Relaxed structures from a DFT study of one Fe atom on free-standing monolayer 1T-SnS2 with one S vacancy in the upper face

They can include metastable forms and reference structures, such as a clean host or a free molecule. Learned potentials proposed many of the starting structures, and made any amorphous part.

A slab (FeS31Sn16, net moment 2 μB), relaxed in r2SCAN+rVV10:
48
Lattice="14.6204 0 0 -7.3102 12.6617 0 0 0 17" pbc="T T F"
S -0.086 2.377 6.744
S 7.29 8.202 6.74
S -5.498 11.49 6.68
S 5.429 11.52 6.82
S -3.682 8.448 6.919
S 3.711 2.146 6.987
S 7.33 2.089 7.036
S 5.448 5.199 6.995
S 9.156 5.177 6.978
S -1.878 5.294 6.993
S 3.61 8.419 6.952
S -0.028 8.47 6.963
S -1.865 11.633 7.004
S 1.791 11.618 6.98
S 1.823 5.265 7.058
S 11.087 2.026 7.184
Sn 1.6 1.029 7.849
Sn 7.226 10.321 7.947
Sn 9.13 7.33 8.349
Sn 5.433 7.338 8.386
Sn -1.85 7.395 8.422
Sn -3.689 10.534 8.382
Sn 3.644 10.556 8.391
Sn 9.176 1.03 8.525
Sn 5.5 1.059 8.496
Sn -0.072 4.248 8.463
Sn 3.642 4.232 8.519
Sn 7.316 4.195 8.472
Sn 10.968 4.198 8.519
Sn 1.799 7.399 8.458
Sn -0.007 10.544 8.452
Sn 12.907 0.993 8.769
S 5.573 9.528 9.746
S 8.951 9.638 9.687
S -0.037 6.371 9.91
S 3.684 6.366 9.934
S 7.302 6.361 9.855
S 10.892 6.399 9.895
S -1.886 9.486 9.88
S 1.827 9.491 9.897
S -0.004 12.648 9.936
S 5.461 3.162 9.96
S 9.119 3.173 9.977
S 3.535 12.512 10.019
S -1.837 3.367 10.052
S -3.449 12.487 10.122
S 1.805 3.457 10.176
Fe 2.227 1.291 10.32

A slab (FeS31Sn16, net moment 2 μB), relaxed in r2SCAN+rVV10:
48
Lattice="14.6204 0 0 -7.3102 12.6617 0 0 0 17" pbc="T T F"
S 0.076 2.158 6.83
S 3.827 2.194 6.851
Fe 12.764 1.036 6.982
S 10.837 2.152 6.995
S -1.842 5.254 7.04
S 1.81 5.272 7.015
S -0.015 8.409 7.046
S 5.366 11.531 7.037
S -5.421 11.606 6.959
S -1.817 11.587 7.047
S 7.346 2.105 7.061
S 5.524 5.338 7.054
S 9.121 5.309 7.085
S -3.669 8.417 7.058
S 3.651 8.426 7.104
S 1.85 11.591 7.12
S 7.307 8.502 7.218
Sn 2.029 1.101 8.091
Sn 3.68 4.243 8.435
Sn 5.53 1.039 8.486
Sn -0.023 4.221 8.473
Sn 7.313 4.232 8.527
Sn 10.96 4.213 8.526
Sn -1.837 7.388 8.516
Sn 1.816 7.374 8.517
Sn -3.662 10.534 8.502
Sn -0.011 10.527 8.537
Sn 9.136 1.034 8.566
Sn 5.474 7.391 8.603
Sn 9.135 7.395 8.591
Sn 3.621 10.509 8.623
Sn 7.317 10.572 8.794
Sn 13.155 0.796 9.666
S 1.77 2.976 9.787
S 3.567 0.058 9.86
S 5.453 3.144 9.936
S 7.278 0.012 10.01
S 9.14 3.151 9.99
S 3.613 6.239 9.986
S 0.004 6.3 9.962
S 7.303 6.297 10.045
S 10.979 6.296 9.988
S -1.836 9.495 9.982
S 1.779 9.455 10.022
S -1.808 3.314 10.078
S -5.28 9.423 10.112
S 5.277 9.373 10.154
S 3.507 12.599 10.17

A slab (FeS31Sn16), relaxed in r2SCAN+rVV10:
48
Lattice="14.6204 0 0 -7.3102 12.6617 0 0 0 17" pbc="T T F"
S 0.037 2.19 6.917
S 5.437 11.541 6.919
S -5.379 11.552 6.905
Fe 12.793 1.059 6.964
S 3.754 2.135 6.986
S 7.334 2.095 7.047
S 10.865 2.174 6.956
S 5.516 5.263 7.035
S 9.168 5.273 7.047
S -3.614 8.412 7.039
S 7.344 8.353 6.987
S -1.777 11.595 7.039
S -1.78 5.245 7.069
S 1.852 5.277 7.051
S 0.033 8.428 7.052
S 3.672 8.43 7.052
S 1.884 11.589 7.07
Sn 1.944 1.06 8.335
Sn 7.37 10.457 8.337
Sn 5.533 1.042 8.507
Sn 9.179 1.044 8.514
Sn 0.034 4.229 8.546
Sn 3.69 4.224 8.502
Sn 7.338 4.211 8.502
Sn 11.001 4.199 8.513
Sn -1.794 7.379 8.524
Sn 1.855 7.376 8.514
Sn 5.502 7.364 8.504
Sn 9.18 7.358 8.508
Sn -3.619 10.536 8.473
Sn 0.028 10.535 8.524
Sn 3.669 10.527 8.549
Sn 13.262 0.79 9.632
S -5.446 9.497 9.941
S -3.633 12.639 9.939
S 7.346 0.003 9.982
S 1.851 3.168 9.954
S 5.511 3.151 9.968
S 9.171 3.153 9.967
S -3.634 6.308 9.982
S 0.038 6.333 9.993
S 3.692 6.315 9.977
S 7.342 6.323 9.968
S -1.82 9.498 9.976
S 1.85 9.471 9.994
S 5.497 9.484 9.957
S -1.792 3.254 10.094
S 3.601 12.595 10.095

A slab (FeS31Sn16), relaxed in r2SCAN+rVV10:
48
Lattice="14.6204 0 0 -7.3102 12.6617 0 0 0 17" pbc="T T F"
S 0.139 2.108 6.873
S 5.404 11.561 6.905
S -5.418 11.732 6.871
S -0.008 8.438 7.02
S 3.682 2.128 7.14
S 7.334 2.132 7.121
S -1.875 5.256 7.066
S 1.859 5.258 7.054
S 5.511 5.29 7.121
S 9.12 5.268 7.132
S -3.698 8.413 7.066
S 3.683 8.416 7.082
S -1.829 11.646 7.054
S 1.818 11.646 7.082
S 11.031 2.08 7.231
S 7.315 8.518 7.233
Fe 7.233 12.62 7.694
Sn -0.005 4.158 8.449
Sn -3.714 10.582 8.447
Sn -1.828 7.388 8.497
Sn 1.809 7.379 8.498
Sn -0.017 10.542 8.498
Sn 3.671 10.563 8.486
Sn 5.51 1.057 8.572
Sn 9.114 1.057 8.598
Sn 3.669 4.247 8.572
Sn 7.31 4.223 8.618
Sn 10.952 4.24 8.598
Sn 5.471 7.368 8.599
Sn 9.146 7.369 8.598
Sn 1.955 1.131 8.655
Sn 12.678 1.111 8.878
Sn 7.299 10.429 8.88
S -0.008 6.301 9.933
S -1.86 9.508 9.932
S 1.821 9.495 9.947
S -3.638 6.343 10.033
S 3.629 6.333 10.028
S -0.013 12.641 10.028
S 1.815 3.202 10.053
S 5.476 3.164 10.057
S 9.139 3.162 10.076
S -1.811 3.259 10.122
S 7.305 6.337 10.076
S -5.395 9.468 10.122
S 5.382 9.463 10.129
S -3.631 12.635 10.053
S 3.575 12.595 10.128

A slab (FeS31Sn16), relaxed in r2SCAN+rVV10:
48
Lattice="14.6204 0 0 -7.3102 12.6617 0 0 0 17" pbc="T T F"
S 7.316 8.223 6.638
S 5.539 11.554 6.593
S 7.173 2.126 6.848
S 10.868 2.214 6.795
S 3.628 8.375 6.752
S -5.45 11.579 6.766
S 1.836 11.646 6.785
S 1.784 5.231 6.947
S 5.403 5.188 6.871
S 9.127 5.245 6.87
S -3.644 8.439 6.861
S 0.003 8.454 6.853
S -1.827 11.634 6.866
S -1.816 5.261 6.965
S 3.484 2.044 7.061
S -0.226 2.157 7.05
Fe 12.609 0.933 7.672
Sn 7.344 10.344 7.848
Sn 3.701 10.527 8.1
Sn 9.085 1.131 8.194
Sn 5.455 7.333 8.235
Sn 7.265 4.218 8.332
Sn 1.814 7.392 8.316
Sn 9.153 7.351 8.287
Sn -3.661 10.568 8.311
Sn 0.006 10.563 8.295
Sn 5.423 1.045 8.398
Sn 3.591 4.195 8.436
Sn 10.945 4.21 8.37
Sn -1.831 7.4 8.363
Sn -0.024 4.232 8.498
Sn 1.673 0.999 8.597
S 11.238 0.084 9.474
S 5.585 9.603 9.552
S 9.006 9.551 9.648
S 7.408 0.014 9.748
S 7.281 6.362 9.743
S 1.921 9.573 9.694
S 9.099 3.151 9.786
S 0.022 6.426 9.846
S 3.678 6.404 9.79
S 10.903 6.36 9.82
S -1.826 9.517 9.782
S 5.474 3.169 9.852
S -3.538 12.547 9.911
S 1.804 3.33 10.015
S -1.893 3.447 10.098
Sn 13.476 1.017 10.407

A slab (FeS31Sn16), relaxed in r2SCAN+rVV10:
48
Lattice="14.6204 0 0 -7.3102 12.6617 0 0 0 17" pbc="T T F"
S -0.074 2.381 6.738
S 7.295 8.205 6.736
S -5.493 11.497 6.677
S 5.433 11.519 6.813
S -3.677 8.45 6.909
S 3.618 8.422 6.947
S 3.715 2.148 6.987
S 7.335 2.091 7.032
S 5.455 5.202 6.991
S 9.161 5.178 6.972
S -1.872 5.297 6.983
S -0.021 8.473 6.955
S -1.858 11.636 6.996
S 1.798 11.62 6.974
S 1.832 5.27 7.052
S 11.089 2.03 7.173
Sn 1.603 1.032 7.854
Sn 7.231 10.323 7.944
Sn 9.136 7.332 8.342
Sn 5.44 7.341 8.382
Sn -1.842 7.398 8.412
Sn -3.684 10.536 8.369
Sn -0.001 10.547 8.444
Sn 3.65 10.559 8.387
Sn 9.182 1.033 8.52
Sn 5.505 1.061 8.492
Sn 3.65 4.235 8.515
Sn 7.323 4.197 8.469
Sn 10.975 4.199 8.511
Sn -0.065 4.252 8.453
Sn 1.806 7.402 8.451
Sn 12.912 0.994 8.753
S 5.579 9.532 9.743
S 8.961 9.638 9.68
S 7.31 6.364 9.85
S -0.031 6.374 9.902
S 3.691 6.371 9.929
S 10.9 6.401 9.886
S -1.88 9.487 9.87
S 1.833 9.492 9.891
S 0.003 12.649 9.93
S 5.471 3.166 9.957
S 9.126 3.175 9.972
S -1.828 3.367 10.041
S 3.542 12.516 10.013
S -3.441 12.487 10.115
S 1.813 3.463 10.171
Fe 2.246 1.302 10.323

A slab (FeS31Sn16, net moment 2 μB), relaxed in r2SCAN+rVV10:
48
Lattice="14.6204 0 0 -7.3102 12.6617 0 0 0 17" pbc="T T F"
S -0.154 2.104 6.481
S 10.884 2.238 6.931
S 8.909 5.455 6.903
S -5.491 11.455 6.927
S 3.793 2.316 6.987
S 7.277 2.177 7.084
S -1.863 5.349 7.119
S -3.683 8.501 7.106
S 7.209 8.529 7.115
S 1.787 11.633 7.11
S 5.429 11.628 7.109
S -1.841 11.658 7.13
S 5.333 5.355 7.18
S -0.014 8.47 7.19
S 3.549 8.471 7.22
S 1.66 5.209 7.426
Sn 1.716 1.167 7.585
Sn 10.733 4.427 8.155
Sn 12.831 1.209 8.34
Sn 9.137 1.118 8.518
Sn 7.231 4.301 8.521
Sn 9.061 7.497 8.535
Sn 5.483 1.114 8.581
Sn -1.871 7.427 8.611
Sn 5.406 7.468 8.644
Sn -3.673 10.593 8.562
Sn -0.024 10.604 8.618
Sn 3.604 10.636 8.633
Sn 7.252 10.616 8.57
Sn 3.603 4.295 8.764
Sn 1.749 7.419 8.753
Sn -0.163 4.164 8.977
S 9.232 3.312 9.876
S 10.867 6.3 9.936
S 7.317 0.093 10.033
S 10.926 0.132 9.989
S 7.293 6.384 10.018
S 9.084 9.581 10.018
S 14.539 0.034 10.111
S 5.527 3.225 10.067
S -1.887 9.557 10.059
S 1.789 9.594 10.123
S 5.458 9.593 10.086
S -3.59 12.645 10.1
Fe 1.809 1.148 10.196
S 3.644 6.426 10.189
S -0.133 6.482 10.223
S 2.04 3.317 10.519

A slab (FeS31Sn16, net moment 2 μB), relaxed in r2SCAN+rVV10:
48
Lattice="14.6204 0 0 -7.3102 12.6617 0 0 0 17" pbc="T T F"
S 0.149 2.107 6.48
S 3.736 2.238 6.926
S 5.706 5.453 6.905
S 5.488 11.454 6.925
S 10.825 2.316 6.988
S 7.342 2.177 7.082
S 1.86 5.35 7.116
S 3.68 8.5 7.103
S 7.408 8.527 7.113
S -5.434 11.628 7.105
S -1.79 11.632 7.106
S 1.838 11.657 7.127
S 9.284 5.353 7.182
S -3.554 8.469 7.218
S 0.01 8.469 7.187
S -1.666 5.208 7.428
Sn 12.901 1.165 7.581
Sn 3.882 4.424 8.158
Sn 1.788 1.209 8.336
Sn 5.48 1.117 8.514
Sn 7.386 4.3 8.522
Sn 5.556 7.496 8.532
Sn 9.134 1.113 8.579
Sn 1.867 7.427 8.608
Sn 9.21 7.468 8.643
Sn -3.608 10.635 8.63
Sn 0.02 10.603 8.614
Sn 3.669 10.592 8.56
Sn 7.365 10.615 8.567
Sn 11.014 4.296 8.768
Sn -1.753 7.419 8.752
Sn 0.16 4.167 8.978
S 5.388 3.308 9.875
S 3.749 6.303 9.935
S 3.693 0.13 9.986
S 7.299 0.092 10.029
S 7.323 6.384 10.017
S 5.533 9.58 10.015
S 0.076 0.033 10.107
S 9.091 3.224 10.068
S -5.462 9.593 10.083
S -1.793 9.595 10.12
S 1.882 9.558 10.056
S 3.588 12.645 10.098
Fe 12.808 1.148 10.192
S -3.649 6.427 10.19
S 0.13 6.485 10.222
S 12.58 3.316 10.52

A slab (FeS31Sn16), relaxed in r2SCAN+rVV10:
48
Lattice="14.6204 0 0 -7.3102 12.6617 0 0 0 17" pbc="T T F"
S -0.002 2.288 6.811
S -2.013 5.382 6.9
S 2.008 5.381 6.9
S -0.002 8.492 7.009
S -5.428 11.554 7.015
S 5.424 11.554 7.015
S 7.308 8.399 7.136
S -3.7 8.461 7.079
S 3.696 8.461 7.079
S -1.842 11.625 7.128
S 1.837 11.625 7.127
S 3.633 2.073 7.179
S 7.308 2.099 7.177
S 10.983 2.073 7.178
S 5.484 5.226 7.172
S 9.132 5.226 7.171
Sn -0.002 4.497 7.929
Sn 1.881 0.881 8.509
Sn 12.736 0.881 8.508
Sn -1.843 7.437 8.474
Sn 1.839 7.437 8.474
Sn -0.002 10.553 8.545
Sn 5.49 1.037 8.643
Sn 9.126 1.037 8.643
Sn 3.627 4.187 8.637
Sn 10.99 4.187 8.637
Sn 5.473 7.353 8.606
Sn 9.144 7.353 8.606
Sn -3.651 10.521 8.58
Sn 3.647 10.521 8.58
Sn 7.308 10.488 8.553
Sn 7.308 4.198 8.655
Fe -0.002 2.382 9.301
S -0.002 6.268 9.78
S -3.615 6.338 10.015
S 3.61 6.338 10.015
S -1.813 9.47 10.011
S 1.809 9.47 10.011
S 5.468 3.139 10.106
S 9.148 3.139 10.105
S 7.308 6.324 10.084
S -5.432 9.452 10.07
S 5.428 9.452 10.07
S -3.663 12.601 10.081
S -0.002 12.633 10.086
S 3.659 12.601 10.08
S -1.797 3.328 10.188
S 1.793 3.328 10.189

A slab (FeS31Sn16), relaxed in r2SCAN+rVV10:
48
Lattice="14.6204 0 0 -7.3102 12.6617 0 0 0 17" pbc="T T F"
S 2.058 5.519 6.689
S 3.714 2.116 6.787
S -2.042 5.49 6.783
S -5.558 11.429 6.783
S 7.301 8.22 6.912
S -3.701 8.475 6.943
S 0.046 8.569 6.919
S -1.776 11.639 6.913
S 13.351 2.037 6.978
S 7.418 2.09 6.992
S 11.223 2.195 7.032
S 5.476 5.215 7.013
S 9.205 5.207 7.057
S 3.744 8.547 7.065
S 1.976 11.628 7.109
S 5.562 11.745 7.501
Sn 0.038 4.642 7.772
Sn 1.861 0.993 8.022
Sn 7.304 10.253 8.249
Sn -3.655 10.581 8.336
Sn 5.512 1.073 8.358
Sn 3.575 4.174 8.404
Sn -1.829 7.501 8.363
Sn 1.872 7.486 8.384
Sn 0.037 10.607 8.44
Sn 7.327 4.175 8.472
Sn 5.457 7.281 8.522
Sn 9.168 7.303 8.467
Sn 9.24 1.055 8.571
Sn 11.065 4.209 8.596
Fe -0.092 2.425 8.745
Sn 3.711 10.529 8.711
S 3.512 0.048 9.707
S 0.011 6.34 9.675
S 9.09 9.555 9.841
S 7.278 0.03 9.909
S 5.426 3.112 9.868
S 1.708 3.206 9.855
S 3.583 6.286 9.896
S -3.597 6.404 9.938
S -1.851 9.567 9.859
Sn 13.19 0.57 10.043
S 9.17 3.176 9.99
S 7.339 6.284 9.95
S 5.593 9.372 10.034
S 1.773 9.453 9.981
S -1.782 3.167 10.123
S 3.476 12.549 10.311

A slab (FeS31Sn16, net moment 2 μB), relaxed in r2SCAN+rVV10:
48
Lattice="14.6204 0 0 -7.3102 12.6617 0 0 0 17" pbc="T T F"
S -0.111 2.159 6.681
S 10.747 2.216 6.741
S -5.296 11.403 6.742
S 5.378 11.607 6.819
S -1.837 5.252 6.919
S 3.713 2.145 6.986
S 7.225 2.122 6.995
S 1.83 5.234 7.004
S 5.472 5.306 7.036
S 9.06 5.344 6.977
S -3.666 8.392 6.991
S 0.009 8.406 6.962
S 3.645 8.407 6.978
S 1.784 11.583 6.95
S -1.84 11.612 7.057
S 7.297 8.592 7.181
Sn 1.69 0.875 7.848
Sn 12.549 1.101 7.947
Sn 10.911 4.245 8.349
Sn 9.069 1.04 8.386
Sn -0.034 4.204 8.382
Sn -1.832 7.366 8.421
Sn 3.652 10.543 8.389
Sn 5.484 1.042 8.519
Sn 3.665 4.237 8.496
Sn 7.289 4.242 8.472
Sn 1.816 7.387 8.451
Sn 5.478 7.435 8.523
Sn 9.118 7.404 8.517
Sn -3.669 10.479 8.461
Sn -0.005 10.524 8.457
Sn 7.311 10.685 8.766
S 11.036 0.065 9.745
S 12.82 2.937 9.688
S 7.354 0.01 9.933
S 9.158 3.146 9.855
S 10.985 6.237 9.894
S -0.04 6.29 9.88
S 3.64 6.339 9.934
S -1.813 9.448 9.909
S 1.821 9.502 9.895
S 5.468 3.153 9.96
S 7.306 6.315 9.975
S -5.315 9.391 10.05
S 5.292 9.471 10.017
S 1.777 3.435 10.123
S -3.416 12.5 10.175
Fe 2.23 1.287 10.319

A slab (FeS31Sn16), relaxed in r2SCAN+rVV10:
48
Lattice="14.6204 0 0 -7.3102 12.6617 0 0 0 17" pbc="T T F"
S 7.306 8.248 6.849
S 5.461 11.516 6.832
Fe 12.778 1.087 6.984
S -0.011 2.248 7.035
S 10.848 2.198 6.993
S -3.649 8.439 7.044
S 0.005 8.468 7.045
S 3.631 8.457 7.016
S -5.466 11.547 6.954
S 1.823 11.626 7.04
S 7.256 2.106 7.083
S 5.431 5.207 7.053
S 9.141 5.246 7.057
S -1.819 5.262 7.118
S 1.82 5.284 7.103
S -1.829 11.628 7.056
S 3.584 2.081 7.215
Sn 7.355 10.352 8.089
Sn 5.458 7.35 8.434
Sn 9.125 1.062 8.523
Sn 7.284 4.21 8.524
Sn -1.83 7.406 8.535
Sn 1.814 7.4 8.517
Sn 9.157 7.351 8.481
Sn -3.66 10.564 8.499
Sn -0.023 10.556 8.514
Sn 3.626 10.569 8.476
Sn 5.457 1.051 8.589
Sn 3.628 4.223 8.601
Sn 10.964 4.232 8.562
Sn 0 4.268 8.621
Sn 1.797 1.035 8.79
Sn 13.181 0.872 9.67
S 5.602 9.638 9.787
S 7.297 6.364 9.933
S 9.025 9.542 9.857
S 7.331 0.004 9.986
S 5.49 3.186 10.043
S 9.133 3.17 9.987
S -0.007 6.391 10.021
S 3.695 6.409 9.985
S 10.92 6.352 10.007
S -1.849 9.502 9.98
S 1.839 9.505 9.963
S -3.506 12.52 10.11
S 3.519 12.569 10.078
S -1.868 3.326 10.168
S 1.812 3.399 10.151

A slab (FeS31Sn16, net moment 2 μB), relaxed in r2SCAN+rVV10:
48
Lattice="14.6204 0 0 -7.3102 12.6617 0 0 0 17" pbc="T T F"
S 3.832 2.249 6.734
S 5.189 11.546 6.74
S -5.411 11.679 6.677
S 0.029 2.203 6.815
S 1.803 5.326 6.946
S -1.866 11.629 6.912
S 7.385 2.146 6.973
S -1.876 5.303 6.974
S 5.512 5.346 6.989
S 9.145 5.272 7.032
S 7.287 8.38 6.985
S -3.716 8.462 6.998
S -0.059 8.453 6.957
S 1.765 11.644 6.988
S 3.641 8.451 7.053
S 11.076 2.05 7.178
Sn 1.966 1.245 7.941
Sn 7.198 10.765 7.852
Sn 5.507 1.092 8.343
Sn -0.03 4.229 8.387
Sn 3.652 4.29 8.379
Sn -1.846 7.397 8.445
Sn -3.676 10.592 8.374
Sn -0.039 10.567 8.416
Sn 9.138 1.066 8.516
Sn 7.315 4.23 8.467
Sn 10.986 4.203 8.52
Sn 1.781 7.405 8.452
Sn 5.446 7.393 8.513
Sn 9.122 7.372 8.492
Sn 3.574 10.602 8.457
Sn 12.883 0.991 8.761
S 3.421 0.092 9.681
S 1.826 3.073 9.74
S 5.431 3.16 9.849
S 7.194 0.031 9.89
S -0.015 6.336 9.891
S 3.618 6.289 9.928
S 10.955 6.343 9.93
S 1.754 9.51 9.904
S -1.867 9.554 9.874
S 9.101 3.181 9.973
S -1.779 3.348 10.014
S 7.281 6.35 9.956
S 3.456 12.569 10.047
S -5.246 9.407 10.118
S 5.197 9.369 10.17
Fe 7.286 10.077 10.323

A slab (FeS31Sn16), relaxed in r2SCAN+rVV10:
48
Lattice="14.6204 0 0 -7.3102 12.6617 0 0 0 17" pbc="T T F"
S -5.374 11.685 6.617
S 3.799 2.116 7.019
S 7.591 2.224 6.955
S 7.385 8.24 6.997
S 5.368 11.693 6.96
S 5.563 5.273 7.134
S -1.713 11.627 7.109
S 0.107 2.099 7.194
S 11.109 2.154 7.158
S -1.733 5.326 7.234
S 1.893 5.28 7.154
S 9.286 5.357 7.196
S 0.054 8.442 7.201
S 3.71 8.417 7.157
S 1.906 11.6 7.153
S -3.594 8.597 7.366
Sn 7.426 10.582 7.623
Sn 5.786 1.163 8.211
Sn 1.981 0.933 8.515
Sn 9.284 1.066 8.576
Sn 12.891 1.073 8.631
Sn 3.727 4.196 8.577
Sn 7.43 4.261 8.571
Sn 1.894 7.38 8.647
Sn 5.532 7.366 8.634
Sn 3.71 10.528 8.626
Sn 0.062 10.564 8.633
Sn 0.112 4.214 8.672
Sn 11.086 4.252 8.668
Sn -1.752 7.44 8.739
Sn 9.241 7.407 8.737
Sn -3.624 10.733 8.864
S 5.577 3.03 9.933
S 7.333 0.092 9.97
S 11.061 0.009 10.069
S 1.981 3.146 10.063
S -1.731 3.155 10.124
S 9.217 3.161 10.051
S 0.101 6.323 10.138
S 3.733 6.277 10.081
S 7.357 6.287 10.097
S 1.888 9.515 10.098
Fe 7.363 10.54 10.13
S 0.048 0.057 10.189
S -3.558 6.313 10.184
S 5.431 9.425 10.172
S -1.659 9.544 10.199
S 9.165 9.331 10.383

A slab (FeS31Sn16), relaxed in r2SCAN+rVV10:
48
Lattice="14.6204 0 0 -7.3102 12.6617 0 0 0 17" pbc="T T F"
S -5.248 11.657 6.745
S 5.308 11.658 6.743
S 7.339 8.207 6.875
S -1.755 11.633 7.145
S 1.814 11.631 7.146
S 7.339 2.144 7.208
S 5.479 5.248 7.241
S 9.198 5.251 7.24
S -3.606 8.425 7.182
S 0.031 8.422 7.215
S 3.667 8.426 7.186
S 3.588 2.072 7.333
S 11.086 2.076 7.324
S 0.033 2.155 7.255
S -1.792 5.258 7.301
S 1.852 5.259 7.303
Sn 7.34 10.552 7.443
Sn -3.6 10.601 8.541
Sn 3.657 10.602 8.545
Sn 5.493 7.408 8.61
Sn 9.187 7.411 8.61
Sn 0.029 10.554 8.647
Sn 5.506 1.073 8.666
Sn 9.172 1.075 8.664
Sn 7.34 4.239 8.68
Sn -1.783 7.384 8.715
Sn 1.842 7.383 8.718
Sn 1.732 0.935 8.818
Sn 12.942 0.939 8.8
Sn 0.029 4.182 8.78
Sn 3.657 4.193 8.767
Sn 11.022 4.195 8.764
S -5.608 9.78 9.868
S 5.676 9.785 9.864
Fe 7.343 11.355 9.861
S 7.342 0.015 10.106
S 7.34 6.472 10.075
S -1.822 9.526 10.092
S 1.881 9.526 10.095
S -3.531 12.593 10.134
S 3.595 12.598 10.132
S 5.542 3.19 10.171
S 9.139 3.19 10.17
S 0.028 6.339 10.202
S -3.666 6.394 10.163
S 3.727 6.394 10.165
S -1.791 3.14 10.251
S 1.848 3.143 10.257

A slab (FeS31Sn16), relaxed in r2SCAN+rVV10:
48
Lattice="14.6204 0 0 -7.3102 12.6617 0 0 0 17" pbc="T T F"
S 0.052 2.353 6.711
S 9.182 4.958 6.879
S 7.387 8.281 6.944
S 5.547 5.181 7.035
S -1.848 5.266 7.017
S 1.943 5.285 7.007
S -3.622 8.376 7.043
S -5.503 11.745 6.978
S 7.313 1.935 7.129
S 0.043 8.419 7.098
S 3.72 8.393 7.067
S 5.639 11.301 7.086
S 3.727 2.013 7.171
S 11.01 1.953 7.155
S 1.863 11.522 7.184
Fe -0.064 0.28 7.309
S -1.931 11.456 7.362
Sn 9.204 7.067 8.117
Sn 0.064 4.2 8.383
Sn 7.336 4.094 8.513
Sn 11.017 4.13 8.495
Sn 3.712 4.172 8.517
Sn -1.798 7.333 8.512
Sn 1.888 7.327 8.518
Sn 5.548 7.297 8.487
Sn 9.15 0.957 8.611
Sn 3.748 10.446 8.608
Sn 5.53 0.961 8.692
Sn 7.516 10.323 8.66
Sn 0.026 10.455 8.663
Sn 2.028 1.015 8.764
Sn 12.709 1.079 8.841
Sn -3.713 10.381 8.97
S 0.042 6.224 9.931
S 7.48 6.311 9.86
S 10.899 6.299 9.886
S 9.194 3.113 9.997
S -1.774 3.218 10.035
S 1.82 3.169 9.976
S 5.557 3.157 10.045
S 3.729 6.25 9.977
S 1.914 9.396 10.05
S 5.53 9.292 10.06
S -7.207 12.559 10.08
S 0.074 12.583 10.134
S 3.689 12.551 10.137
S -1.666 9.27 10.175
S 3.745 0.116 10.289

A slab (FeS31Sn16, net moment 2 μB), relaxed in r2SCAN+rVV10:
48
Lattice="14.6204 0 0 -7.3102 12.6617 0 0 0 17" pbc="T T F"
S 0.054 2.332 6.653
S 10.828 2.129 6.848
S 7.273 8.312 6.787
S -5.455 11.509 6.828
S 5.442 5.237 6.943
S -1.842 5.281 6.882
S 9.076 5.29 6.87
S 1.926 5.387 6.88
S -3.657 8.448 6.919
S 0.031 8.492 6.921
S 7.242 2.1 6.981
S 3.698 8.555 6.97
S -1.803 11.624 6.952
S 1.877 11.625 7.012
S 3.539 2.051 7.091
S 5.544 11.843 7.158
Fe 12.888 1.431 7.683
Sn 7.369 10.386 8.08
Sn 0.095 4.262 8.231
Sn 10.902 4.228 8.263
Sn 9.129 1.082 8.431
Sn 7.272 4.209 8.401
Sn -1.819 7.391 8.361
Sn 1.835 7.424 8.392
Sn 5.463 7.367 8.376
Sn 9.157 7.36 8.354
Sn -3.649 10.579 8.385
Sn -0.008 10.562 8.432
Sn 5.427 1.046 8.483
Sn 3.636 4.217 8.45
Sn 3.666 10.601 8.523
Sn 1.662 1.023 8.577
S 12.82 2.982 9.603
S 9.162 3.209 9.844
S -0.022 6.294 9.79
S 10.953 6.275 9.812
S 7.321 6.356 9.825
S 9.061 9.526 9.78
S 5.627 9.594 9.812
S 7.316 0.017 9.893
S 5.477 3.194 9.92
S 1.783 3.395 9.922
S 3.681 6.392 9.872
S -1.849 9.47 9.853
S 1.812 9.465 9.903
S -3.576 12.552 9.965
S 3.448 12.562 10.124
Sn 13.241 0.574 10.347

A slab (FeS31Sn16), relaxed in r2SCAN+rVV10:
48
Lattice="14.6204 0 0 -7.3102 12.6617 0 0 0 17" pbc="T T F"
S -5.348 11.528 6.812
S -3.677 8.241 6.898
S -1.665 11.726 6.898
S -0.038 2.197 7.015
S 0.024 8.427 7.006
S 5.389 11.596 7.015
S 10.903 2.146 7.131
S -1.854 5.24 7.075
S 1.816 5.268 7.125
S 3.656 8.455 7.125
S 1.845 11.647 7.075
S 3.589 2.124 7.18
S 7.245 2.151 7.17
S 5.45 5.294 7.175
S 9.07 5.311 7.17
S 7.265 8.491 7.179
Sn -3.435 10.424 7.925
Sn 12.713 1.102 8.546
Sn 1.681 1.204 8.514
Sn -1.812 7.361 8.47
Sn 1.807 7.398 8.542
Sn 0.029 10.55 8.47
Sn 7.109 10.602 8.512
Sn 5.418 1.062 8.638
Sn 9.082 1.078 8.603
Sn 3.621 4.25 8.641
Sn -0.046 4.254 8.577
Sn 10.918 4.257 8.603
Sn 5.44 7.4 8.641
Sn 9.099 7.438 8.638
Sn 3.604 10.574 8.577
Sn 7.268 4.245 8.653
Fe -5.268 11.482 9.299
S -1.903 9.54 9.777
S -3.649 6.377 10.013
S -0.037 6.371 10.008
S 1.774 9.508 10.008
S -0.037 12.633 10.013
S -1.862 3.246 10.067
S 1.749 3.205 10.081
S 5.431 3.181 10.105
S 9.11 3.181 10.082
S 3.608 6.358 10.084
S 7.271 6.367 10.105
S 5.41 9.545 10.081
S 3.568 12.651 10.066
S -5.348 9.456 10.188
S -3.552 12.563 10.188
